Relaxed structures: Ia-3 La2O3(110) on P-4m2 AlGaAs2(112) [zincblende (110)]

1 cell of La2O3(110) on 2 of AlGaAs2(112), with [1-1-1] along [20-1]; the film is strained by −0.1% and −0.3% in the plane and +0.3% along its normal. The learned potential PET-MAD placed the film on the substrate, for up to three pairs of terminations. DFT then relaxed up to 6 Å on each side of the interface, with the rest of the substrate held and the rest of the film rigid, and the same atoms of each slab alone.

The interface (22 Al, 44 As, 22 Ga, 40 La and 60 O atoms), relaxed in r2SCAN+rVV10:
188
Lattice="5.6511 8.0066 0 -5.6511 8.0066 0 0 0 53.76" pbc="T T F"
As -1.607 9.968 6.75
As 4.044 9.968 6.75
As -1.579 5.956 6.759
As 4.072 5.956 6.759
Ga -0.419 3.949 7.435
Al -0.419 7.971 7.423
Al 5.232 7.971 7.423
Ga -0.419 11.956 7.435
Al -2.811 5.964 8.883
Al 2.84 5.964 8.883
Ga -2.812 9.955 8.908
Ga 2.84 9.955 8.908
As 1.424 3.96 9.008
As -4.234 7.957 8.994
As 1.417 7.957 8.994
As 1.424 11.967 9.008
Al -0.01 3.962 11.003
As -1.446 5.951 10.956
Ga -0.021 7.954 11.001
As -1.431 9.97 10.975
As 4.22 9.97 10.975
Al -0.01 11.969 11.003
As -1.446 13.958 10.956
Ga -0.021 15.961 11.001
As 1.413 3.95 12.982
Ga -2.825 5.953 12.984
Ga 2.825 5.953 12.984
As -4.238 7.957 12.986
As 1.413 7.957 12.986
Al -2.825 9.957 12.984
Al 2.826 9.957 12.984
As 1.413 11.956 12.982
Ga 0 3.959 14.986
As -1.413 5.963 14.988
Al 0 7.962 14.986
As -1.413 9.962 14.983
As 4.238 9.962 14.983
Ga 0 11.966 14.986
As -1.413 13.969 14.988
Al 0 15.969 14.986
As 1.413 3.969 16.989
Al -2.825 5.968 16.987
Al 2.825 5.968 16.987
As -4.238 7.968 16.985
As 1.413 7.968 16.985
Ga -2.825 9.971 16.987
Ga 2.825 9.971 16.987
As 1.413 11.975 16.989
Al 0 3.974 18.989
As -1.413 5.973 18.987
Ga 0 7.977 18.989
As -1.413 9.981 18.991
As 4.238 9.981 18.991
Al 0 11.98 18.989
As -1.413 13.98 18.987
Ga 0 15.984 18.989
As 1.413 3.979 20.988
Ga -2.825 5.983 20.99
Ga 2.825 5.983 20.99
As -4.238 7.987 20.992
As 1.413 7.987 20.992
Al -2.825 9.986 20.99
Al 2.825 9.986 20.99
As 1.413 11.986 20.988
As -1.38 9.976 22.943
Ga 0.015 3.993 23.015
As -1.408 5.979 22.96
Al 0.023 7.962 23.033
As 4.246 9.984 22.968
Ga 0.004 11.988 23.002
As -1.418 13.987 22.98
Al -0.006 15.983 22.985
Al -2.841 5.944 24.921
As -4.195 7.994 24.947
Ga -2.83 10.024 24.884
Ga 2.777 9.952 24.915
Al 2.905 5.981 25.027
As 1.383 11.961 25.034
As 1.409 4.009 25.054
As 1.384 7.933 25.111
Ga -0.038 0.052 26.868
Al -0.202 3.922 26.948
As 4.142 9.943 26.91
As -1.56 10.015 26.918
As -1.562 5.909 26.959
Ga -0.357 7.975 26.955
Al -0.119 11.935 27.02
As -1.341 14.024 27.027
O 0.473 3.902 28.576
O -4.784 8.165 28.588
O 0.731 11.874 28.61
O 0.297 8.018 28.76
La -3.925 6.034 28.911
La 1.775 5.994 28.854
La 1.915 9.71 28.853
La -3.562 10.264 29.192
O 3.015 4.322 29.693
O 2.872 7.78 29.72
O -2.305 5.979 30.552
La 4.839 8.224 30.636
O 3.136 10.393 30.647
La -0.809 4.04 30.805
O -1.862 9.845 30.827
La -0.794 12.012 30.873
O 0.418 14.162 30.896
O 0.656 2.097 31.142
O 0.677 5.853 31.103
La -0.773 7.771 31.071
La -3.579 5.81 32.667
O 3.8 7.989 32.753
O 0.712 11.759 32.825
O -2.297 12.245 32.76
O 0.703 8.338 32.907
La -3.258 10.056 32.895
La 2.387 10.053 32.907
O -1.882 4.145 32.994
La 2.081 6.273 33.037
O -2.318 7.83 33.02
O 0.708 1.992 34.582
La -0.733 12.284 34.655
O 0.841 14.223 34.674
O 0.411 5.916 34.795
La -0.742 8.061 34.884
La 4.91 8.058 34.884
O -1.898 10.206 34.973
La -0.748 3.832 35.114
O 3.329 9.901 35.096
O 3.459 6.122 35.184
O 0.833 8.269 36.738
La -3.571 9.837 36.664
O -2.189 7.765 36.822
O 0.404 11.967 36.754
La -3.886 6.064 36.895
La 1.766 6.061 36.892
O 0.832 3.847 37.049
O -2.194 4.356 36.964
O -5.245 8.148 37.037
La 2.088 10.285 37.124
O 3.459 5.987 38.603
La -0.74 8.286 38.671
O -2.326 10.216 38.692
O 3.754 9.916 38.817
La -0.742 4.05 38.903
La -0.74 12.062 38.904
O 0.406 6.197 38.99
La 4.908 7.83 39.133
O 0.845 13.909 39.112
O 0.71 10.13 39.201
La 2.08 5.831 40.68
O 0.71 3.753 40.841
O -2.317 4.264 40.756
O -1.887 7.973 40.77
La -3.244 10.055 40.911
La 2.402 10.054 40.913
O -4.942 8.356 40.983
La -3.563 6.281 41.142
O 3.337 7.846 41.068
O -1.893 12.155 41.053
O 0.701 10.017 42.601
La -0.734 4.279 42.684
O 0.835 6.213 42.683
O 0.415 13.919 42.845
La -0.745 8.046 42.897
La 4.93 8.067 42.895
O 3.775 10.207 42.973
O -2.317 9.903 43.134
La -0.736 11.834 43.101
O -2.208 6.127 43.2
La 2.13 9.849 44.683
O 0.466 3.956 44.758
O 3.475 7.792 44.797
O -4.832 8.279 44.8
La 1.83 6.048 44.894
La -3.875 6.082 44.993
O 0.429 8.106 45.031
O 0.803 11.85 45.118
O -2.122 12.325 45.072
La -3.478 10.214 45.28
O -2.046 6.123 46.453
O 3.427 10.301 46.527
La 4.938 8.365 46.614
La -0.654 4.031 46.786
O -1.584 9.9 46.782
La -0.684 12.069 46.803
O 0.088 14.176 46.861
O 0.848 5.955 46.999
La -0.627 7.745 47.013
O 0.661 2.15 47.065

The strained slab of Ia-3 La2O3(110) alone (40 La and 60 O atoms), relaxed in r2SCAN+rVV10:
100
Lattice="5.6511 8.0066 0 -5.6511 8.0066 0 0 0 32" pbc="T T F"
La 2.031 9.759 6.846
O 0.372 4.04 6.878
O -4.564 8.21 6.945
La 1.696 6.055 7.045
O 3.309 7.811 7.014
La -3.929 6.053 7.07
O 0.466 8.261 7.223
La -3.677 10.378 7.245
O 1.014 11.854 7.155
O -2.422 12.425 7.341
O -2.246 6.012 8.588
La 4.896 8.26 8.627
O 3.281 10.194 8.715
La -0.794 4.068 8.912
O -1.959 9.916 8.877
La -0.757 12 8.871
O 0.428 14.166 8.964
O 0.686 2.181 9.205
O 0.778 5.921 9.185
La -0.794 7.868 9.187
La -3.605 5.814 10.756
O 3.778 7.957 10.789
O -2.326 12.267 10.813
O 0.705 11.759 10.904
O 0.684 8.371 11.033
La 2.388 10.047 10.961
La -3.274 10.079 10.965
O -1.933 4.159 11.101
O -2.364 7.844 11.126
La 2.078 6.279 11.179
O 0.681 1.988 12.661
La -0.76 12.28 12.734
O 0.814 14.219 12.753
O 0.384 5.912 12.874
La -0.769 8.057 12.963
La 4.883 8.054 12.963
O -1.925 10.202 13.052
La -0.776 3.828 13.193
O 3.302 9.897 13.175
O 3.432 6.119 13.263
La -3.599 9.833 14.743
O 0.806 8.265 14.817
O 0.377 11.964 14.833
O -2.216 7.761 14.901
O -2.221 4.353 15.043
La -3.913 6.06 14.974
La 1.738 6.058 14.971
O 0.805 3.843 15.128
O -5.273 8.145 15.116
La 2.061 10.281 15.203
O 3.431 5.983 16.682
La -0.767 8.282 16.75
O -2.353 10.212 16.771
O 3.727 9.912 16.896
La -0.769 4.046 16.982
La -0.767 12.058 16.983
O 0.378 6.193 17.069
La 4.881 7.826 17.212
O 0.818 13.905 17.191
O 0.682 10.127 17.28
O -2.344 4.26 18.835
La 2.052 5.827 18.759
O -1.914 7.969 18.849
O 0.683 3.749 18.92
La -3.272 10.051 18.99
La 2.375 10.05 18.992
O 3.309 7.842 19.147
O -4.969 8.352 19.062
O -1.92 12.151 19.132
La -3.59 6.277 19.221
O 0.674 10.013 20.68
La -0.761 4.276 20.763
O 0.807 6.209 20.762
O 0.388 13.915 20.924
La -0.773 8.043 20.976
La 4.903 8.063 20.974
O 3.747 10.203 21.052
O -2.345 9.899 21.213
La -0.764 11.83 21.18
O -2.235 6.123 21.279
O 0.439 3.953 22.837
La 2.102 9.845 22.762
O 3.447 7.788 22.876
O -4.859 8.275 22.879
La 1.803 6.045 22.973
La -3.902 6.078 23.072
O 0.401 8.102 23.11
O 0.776 11.846 23.197
O -2.15 12.322 23.151
La -3.505 10.211 23.359
O -2.073 6.12 24.532
O 3.4 10.297 24.606
La 4.91 8.361 24.693
La -0.681 4.027 24.865
O -1.611 9.896 24.861
La -0.711 12.065 24.882
O 0.061 14.172 24.94
O 0.633 2.146 25.143
O 0.82 5.951 25.078
La -0.654 7.742 25.092

The interface (22 Al, 44 As, 22 Ga, 40 La and 60 O atoms), relaxed in r2SCAN+rVV10:
188
Lattice="5.6511 8.0066 0 -5.6511 8.0066 0 0 0 53.76" pbc="T T F"
As -1.579 5.956 6.705
As 4.072 5.956 6.705
As -1.607 9.968 6.696
As 4.044 9.968 6.696
Ga -0.419 3.949 7.381
Al -0.419 7.971 7.37
Al 5.232 7.971 7.37
Ga -0.419 11.956 7.381
Al -2.811 5.964 8.829
Al 2.84 5.964 8.829
As -4.234 7.957 8.94
As 1.417 7.957 8.94
Ga -2.812 9.955 8.854
Ga 2.84 9.955 8.854
As 1.424 3.96 8.954
As 1.424 11.967 8.954
Al -0.01 3.962 10.95
As -1.446 5.951 10.902
Ga -0.021 7.954 10.948
As -1.431 9.97 10.922
As 4.22 9.97 10.922
Al -0.01 11.969 10.95
As -1.446 13.958 10.902
Ga -0.021 15.961 10.948
As 1.413 3.95 12.928
Ga -2.825 5.953 12.93
Ga 2.825 5.953 12.93
As -4.238 7.957 12.932
As 1.413 7.957 12.932
Al -2.825 9.957 12.93
Al 2.826 9.957 12.93
As 1.413 11.956 12.928
Ga 0 3.959 14.932
As -1.413 5.963 14.934
Al 0 7.962 14.932
As -1.413 9.962 14.93
As 4.238 9.962 14.93
Ga 0 11.966 14.932
As -1.413 13.969 14.934
Al 0 15.969 14.932
As 1.413 3.969 16.936
Al -2.825 5.968 16.934
Al 2.825 5.968 16.934
As -4.238 7.968 16.931
As 1.413 7.968 16.931
Ga -2.825 9.971 16.934
Ga 2.825 9.971 16.934
As 1.413 11.975 16.936
Al 0 3.974 18.935
As -1.413 5.973 18.933
Ga 0 7.977 18.935
As -1.413 9.981 18.937
As 4.238 9.981 18.937
Al 0 11.98 18.935
As -1.413 13.98 18.933
Ga 0 15.984 18.935
As 1.413 3.979 20.935
Ga -2.825 5.983 20.937
Ga 2.825 5.983 20.937
As -4.238 7.987 20.939
As 1.413 7.987 20.939
Al -2.825 9.986 20.937
Al 2.825 9.986 20.937
As 1.413 11.986 20.935
Ga 0.005 3.962 22.944
As -1.421 5.966 22.942
Al -0.032 7.987 22.896
As -1.417 9.992 22.936
As 4.246 9.977 22.913
As -1.403 13.99 22.909
Al -5.628 7.973 22.97
Ga 0.02 11.995 22.975
As 1.475 8.032 24.848
Al 2.79 5.944 24.855
Ga -2.852 9.957 24.923
Ga 2.869 10.082 24.924
As 1.398 3.951 24.959
Al -2.789 5.955 24.976
As -4.248 7.936 25.015
As 1.359 12.015 25.066
Ga -0.363 7.999 26.364
As 3.958 6.012 26.923
Ga 5.391 7.947 26.881
As 4.185 10.014 26.934
Al 0.011 3.9 27.001
As -1.356 5.949 27.003
As -1.524 9.957 27.03
Al -0.322 12.075 26.957
O 0.831 3.877 28.571
O -5.184 7.874 28.619
O 0.336 12.132 28.588
La 1.79 10.208 28.848
La -3.735 5.968 29.09
La 1.702 6.094 29.091
La -3.797 9.703 29.261
O 2.548 8.161 29.525
O -2.596 7.784 29.728
O -2.717 3.898 29.778
La 4.568 7.773 30.66
O 3.163 5.66 30.831
O 0.17 6.152 30.851
O 0.574 9.998 30.859
O 0.227 1.776 31.048
La -0.756 3.958 30.982
La -0.721 12.005 30.95
O -2.429 10.351 31.114
O 0.57 14.072 31.103
La -1.03 8.245 31.279
O -2.365 3.935 32.754
La 1.803 6.212 32.778
O 3.43 8.132 32.76
O -2.711 7.857 32.978
La -3.871 9.981 33.012
La 1.83 10.011 32.959
O 0.642 4.12 33.067
La -3.867 5.769 33.22
O 0.206 11.851 33.183
O 0.396 8.057 33.321
La -1.029 3.764 34.782
O 0.341 1.686 34.943
O 2.937 5.906 34.871
O -2.284 10.203 34.858
La -1.351 7.987 35.014
La 4.295 7.988 35.013
O 0.342 14.296 35.085
O -2.286 5.779 35.17
O 2.943 10.088 35.155
La -1.037 12.22 35.243
O 0.342 7.932 36.721
O 0.21 4.15 36.812
La -3.868 10.217 36.794
O 0.64 11.856 36.934
La -3.859 5.994 37.023
La 1.792 5.991 37.022
O -2.703 8.139 37.111
O 3.373 7.834 37.235
La 1.799 9.771 37.252
O -2.409 12.062 37.323
La -1.029 7.77 38.803
O 0.646 1.894 38.892
O 0.217 14.209 38.876
La -0.715 3.997 39.034
O -2.411 5.698 38.961
La -0.715 12.001 39.031
O 3.245 10.296 39.102
O 0.645 6.082 39.176
O 0.218 9.787 39.188
La 4.613 8.218 39.263
O -2.408 11.926 40.742
La -3.861 6.219 40.81
O -2.275 8.149 40.831
O 2.947 7.849 40.956
La -3.861 9.995 41.043
La 1.792 9.99 41.042
O 0.645 12.137 41.129
O 0.206 3.836 41.251
La 1.794 5.763 41.272
O -5.31 8.064 41.34
La -1.053 11.776 42.815
O -2.69 5.883 42.889
O 3.389 10.207 42.874
La -1.351 7.997 43.025
La 4.308 7.969 43.028
O 0.339 9.681 42.953
O 0.324 6.286 43.085
La -1.022 4.22 43.227
O 3.351 5.782 43.191
O -2.744 10.088 43.202
O -5.314 7.861 44.771
La 1.816 10.171 44.803
O 0.247 12.123 44.786
O 0.591 3.888 45.02
La -3.832 5.971 45.066
La 1.778 6.06 45.114
O 2.999 8.14 45.114
O -2.258 7.853 45.262
La -3.87 9.793 45.342
O -2.375 4.026 45.422
O 3.414 5.626 46.645
La 4.709 7.667 46.742
O 0.556 9.781 46.739
La -0.701 3.982 46.937
O 0.003 6.196 46.856
La -0.696 11.992 46.904
O -0.074 1.834 47.048
O -2.316 10.236 46.964
La -1.018 8.282 47.148
O 0.657 14.006 47.092

The strained slab of Ia-3 La2O3(110) alone (40 La and 60 O atoms), relaxed in r2SCAN+rVV10:
100
Lattice="5.6511 8.0066 0 -5.6511 8.0066 0 0 0 32" pbc="T T F"
O -5.246 7.881 6.811
La 1.704 10.303 6.898
O 0.215 12.092 6.869
O 0.976 3.872 7.057
La -3.938 6.001 7.088
La 1.739 5.989 7.112
O 2.65 8.164 7.166
La -3.889 9.679 7.274
O -2.394 7.754 7.372
O -2.558 3.92 7.454
La 4.545 7.808 8.62
O 3.182 5.721 8.837
O 0.24 6.194 8.792
La -0.702 3.964 8.912
O 0.625 9.942 8.863
La -0.762 11.992 8.99
O 0.23 1.76 9.093
O -2.42 10.252 9.104
O 0.598 14.078 9.129
La -1.073 8.208 9.22
O -2.389 3.915 10.707
La 1.795 6.225 10.79
O 3.379 8.144 10.778
O -2.716 7.835 10.934
La -3.876 9.976 11.011
La 1.805 9.999 11.008
O 0.646 4.127 11.066
La -3.868 5.749 11.228
O 0.207 11.833 11.219
O 0.354 8.032 11.305
La -1.031 3.76 12.776
O 0.339 1.683 12.937
O 2.935 5.902 12.866
O -2.286 10.2 12.852
La -1.353 7.983 13.008
La 4.293 7.984 13.007
O 2.941 10.084 13.149
O 0.34 14.292 13.079
O -2.288 5.776 13.164
La -1.04 12.217 13.237
O 0.34 7.928 14.715
O 0.208 4.146 14.807
La -3.87 10.213 14.788
O 0.638 11.852 14.928
La -3.861 5.99 15.017
La 1.79 5.987 15.017
O -2.705 8.136 15.105
O 3.371 7.83 15.229
La 1.797 9.768 15.246
O -2.411 12.059 15.317
La -1.031 7.767 16.797
O 0.644 1.891 16.886
O 0.215 14.205 16.87
La -0.717 3.993 17.028
O -2.413 5.695 16.955
La -0.717 11.998 17.025
O 3.243 10.292 17.097
O 0.643 6.078 17.17
O 0.216 9.783 17.182
La 4.611 8.215 17.257
O -2.41 11.923 18.736
La -3.863 6.216 18.804
O -2.277 8.145 18.825
O 2.945 7.845 18.95
La -3.863 9.992 19.037
La 1.79 9.986 19.036
O 0.643 12.133 19.123
O 0.203 3.832 19.245
La 1.792 5.759 19.266
O -5.312 8.06 19.334
La -1.055 11.772 20.809
O -2.692 5.879 20.883
O 0.337 9.677 20.947
O 3.387 10.203 20.868
La -1.353 7.993 21.019
La 4.306 7.965 21.022
O 0.322 6.283 21.079
La -1.024 4.217 21.221
O 3.349 5.778 21.185
O -2.746 10.084 21.196
O -5.316 7.857 22.766
La 1.814 10.168 22.797
O 0.245 12.119 22.78
O 0.589 3.884 23.014
La -3.833 5.967 23.06
La 1.776 6.057 23.109
O 2.996 8.136 23.108
O -2.26 7.85 23.256
La -3.872 9.79 23.337
O -2.377 4.022 23.416
O 3.412 5.622 24.639
La 4.707 7.664 24.736
O 0.554 9.778 24.733
La -0.703 3.978 24.932
O 0.001 6.192 24.85
La -0.698 11.989 24.898
O -0.076 1.83 25.043
O -2.318 10.232 24.958
La -1.02 8.278 25.142
O 0.655 14.002 25.086
